Relaxed structures from a DFT study of the reaction Ga(CH3)3(g) → Ga(CH3)2* + CH3* (dissociative adsorption; Ga(CH3)2 goes to the As atom and CH3 to the Ga atom) at two bonded surface atoms (bare Ga and bare As) on clean Al0.5Ga0.5As(110)

They can include metastable forms and reference structures, such as a clean host or a free molecule. Learned potentials proposed many of the starting structures, and made any amorphous part.

A slab (Al14As30Ga16H12), relaxed in r2SCAN+rVV10 with the first 24 atoms held:
72
Lattice="11.9995 0 0 0 11.3132 0 0 0 27.5" pbc="T T F"
H 0 0.531 6.041
H 4 0.531 6.041
H 8 0.531 6.041
H 2 3.735 6.008
H 6 3.74 6
H 10 3.735 6.008
H 0 6.187 6.041
H 4 6.187 6.041
H 8 6.187 6.041
H 2 9.397 6
H 6 9.397 6
H 10 9.391 6.008
As 0 1.414 7.29
As 4 1.414 7.29
As 8 1.414 7.29
Ga 2 2.828 7.29
Al 6 2.828 7.29
Ga 10 2.828 7.29
As 0 7.071 7.29
As 4 7.071 7.29
As 8 7.071 7.29
Al 2 8.485 7.29
Al 6 8.485 7.29
Ga 10 8.485 7.29
As 1.999 4.167 9.304
As 6.001 4.174 9.312
As 10 4.166 9.305
Ga -0.001 5.579 9.255
Al 3.997 5.582 9.264
Al 8.004 5.586 9.265
As 1.997 9.829 9.312
As 6.001 9.833 9.311
As 10.002 9.825 9.305
Al 3.996 11.242 9.265
Ga 8.009 11.245 9.255
Ga 11.996 11.245 9.253
As 0 1.312 11.29
As 4.002 1.325 11.288
As 8.001 1.314 11.293
Ga 1.994 2.741 11.273
Al 6.003 2.748 11.28
Ga 10.005 2.739 11.274
As 4.001 6.985 11.285
As 8.001 6.976 11.295
As 11.997 6.978 11.281
Ga 1.996 8.402 11.283
Al 6.004 8.409 11.283
Al 9.998 8.407 11.282
As 2.001 4.186 13.265
As 6.002 4.187 13.274
As 10 4.19 13.265
As 2 9.834 13.29
As 6.002 9.84 13.284
As 10.005 9.835 13.289
Ga 0.005 5.605 13.351
Ga 3.998 5.608 13.355
Al 8.001 5.612 13.377
Al 0.005 11.26 13.363
Ga 3.999 11.257 13.352
Al 8.005 11.259 13.368
Ga 5.992 2.349 14.834
Ga 2.005 2.355 14.83
Ga 10.006 2.352 14.82
Al 2.003 7.989 14.849
Ga 5.992 7.999 14.847
Al 10.008 7.987 14.843
As 0.005 1.176 15.499
As 3.996 1.159 15.506
As 8.004 1.181 15.5
As 0.005 6.804 15.511
As 4.005 6.806 15.517
As 7.997 6.827 15.515

A slab (Al14As30C3Ga17H21), relaxed in r2SCAN+rVV10 with the first 24 atoms held:
85
Lattice="11.9995 0 0 0 11.3132 0 0 0 27.5" pbc="T T F"
H 0 0.531 6.041
H 4 0.531 6.041
H 8 0.531 6.041
H 2 3.735 6.008
H 6 3.74 6
H 10 3.735 6.008
H 0 6.187 6.041
H 4 6.187 6.041
H 8 6.187 6.041
H 2 9.397 6
H 6 9.397 6
H 10 9.391 6.008
As 0 1.414 7.29
As 4 1.414 7.29
As 8 1.414 7.29
Ga 2 2.828 7.29
Al 6 2.828 7.29
Ga 10 2.828 7.29
As 0 7.071 7.29
As 4 7.071 7.29
As 8 7.071 7.29
Al 2 8.485 7.29
Al 6 8.485 7.29
Ga 10 8.485 7.29
Ga 8.014 11.235 9.246
Ga 11.99 11.239 9.248
As 2.002 4.165 9.304
As 5.998 4.175 9.307
As 10.002 4.172 9.3
Ga 0.005 5.585 9.261
Al 3.995 5.588 9.267
Al 8.002 5.589 9.267
As 1.996 9.83 9.313
As 6.001 9.831 9.319
As 10.002 9.815 9.31
Al 3.995 11.237 9.262
As 0.002 1.304 11.288
As 3.995 1.309 11.294
As 8.002 1.319 11.279
Ga 1.991 2.738 11.271
Al 5.991 2.731 11.259
Ga 10.017 2.736 11.257
As 0.005 6.99 11.279
As 3.998 7.001 11.283
As 8 6.98 11.291
Ga 1.994 8.419 11.296
Al 6.007 8.414 11.302
Al 10.002 8.407 11.302
As 1.982 4.206 13.242
As 5.996 4.21 13.216
As 10.016 4.238 13.213
Ga 3.98 5.62 13.343
As 1.991 9.829 13.329
As 6.007 9.81 13.34
As 10.017 9.758 13.323
Al 8.042 11.18 13.281
Al 11.966 11.233 13.348
Al 8.002 5.638 13.381
Ga 0.005 5.676 13.38
Ga 4.003 11.233 13.354
Ga 2.011 2.395 14.809
Ga 5.87 2.441 14.806
Ga 10.136 2.471 14.798
Ga 6.023 7.921 14.894
Al 1.977 7.961 14.888
As 8.014 1.371 15.288
Al 9.992 8.242 15.307
As 0.03 1.193 15.495
As 3.974 1.169 15.52
As 3.992 6.78 15.516
As 8.011 6.758 15.513
As 11.987 6.801 15.538
H 8.724 9.923 16.271
C 9.654 9.583 16.759
H 5.969 10.151 16.776
H 10.411 10.367 16.798
Ga 8.055 0.143 17.471
H 9.455 9.136 17.733
C 6.429 10.399 17.736
H 10.178 1.296 18.279
H 6.664 9.477 18.27
H 5.692 10.959 18.315
C 9.22 1.052 18.739
H 8.748 1.98 19.07
H 9.397 0.424 19.613

A slab (Al14As30C3Ga17H21), relaxed in r2SCAN+rVV10 with the first 24 atoms held:
85
Lattice="11.9995 0 0 0 11.3132 0 0 0 27.5" pbc="T T F"
H 0 0.531 6.041
H 4 0.531 6.041
H 8 0.531 6.041
H 2 3.735 6.008
H 6 3.74 6
H 10 3.735 6.008
H 0 6.187 6.041
H 4 6.187 6.041
H 8 6.187 6.041
H 2 9.397 6
H 6 9.397 6
H 10 9.391 6.008
As 0 1.414 7.29
As 4 1.414 7.29
As 8 1.414 7.29
Ga 2 2.828 7.29
Al 6 2.828 7.29
Ga 10 2.828 7.29
As 0 7.071 7.29
As 4 7.071 7.29
As 8 7.071 7.29
Al 2 8.485 7.29
Al 6 8.485 7.29
Ga 10 8.485 7.29
Ga 0.003 11.239 9.247
As 1.998 4.172 9.3
As 6.003 4.174 9.308
As 9.998 4.164 9.305
Al 3.999 5.586 9.267
Al 8.006 5.589 9.268
Ga 11.994 5.585 9.262
As 1.999 9.82 9.316
As 6 9.831 9.319
As 10.003 9.827 9.306
Al 3.991 11.235 9.257
Ga 8.01 11.238 9.251
As 3.999 1.325 11.28
As 8.006 1.299 11.296
As 11.997 1.304 11.288
Ga 1.983 2.737 11.259
Al 6.014 2.73 11.261
Ga 10.006 2.736 11.272
As 4.001 6.991 11.281
As 8.006 6.991 11.292
As 11.993 6.992 11.279
Ga 1.994 8.407 11.302
Al 6.002 8.413 11.299
Al 10.001 8.424 11.294
As 1.988 4.235 13.214
As 6.008 4.215 13.212
As 10.02 4.212 13.242
As 1.981 9.75 13.327
As 5.998 9.809 13.335
As 10.01 9.831 13.327
Al 0.038 11.234 13.348
Ga 3.957 11.167 13.267
Ga 3.995 5.641 13.363
Al 8.016 5.624 13.365
Ga 0.005 5.675 13.379
Al 7.999 11.238 13.369
Ga 6.122 2.442 14.796
Ga 10.007 2.395 14.8
Ga 1.879 2.47 14.805
Ga 5.961 7.928 14.896
Al 10.029 7.962 14.883
As 3.993 1.359 15.286
Al 2.011 8.234 15.309
As 8.03 1.191 15.512
As 11.984 1.19 15.497
As 3.983 6.737 15.511
As 0.014 6.798 15.54
As 8.004 6.803 15.517
H 3.278 9.926 16.238
H 6.109 10.176 16.68
C 2.367 9.579 16.755
H 1.608 10.36 16.82
Ga 4.003 0.1 17.449
C 5.626 10.334 17.647
H 2.595 9.128 17.721
H 5.382 9.365 18.088
H 1.929 1.284 18.337
H 6.35 10.836 18.291
C 2.888 0.999 18.77
H 3.391 1.902 19.12
H 2.709 0.348 19.626
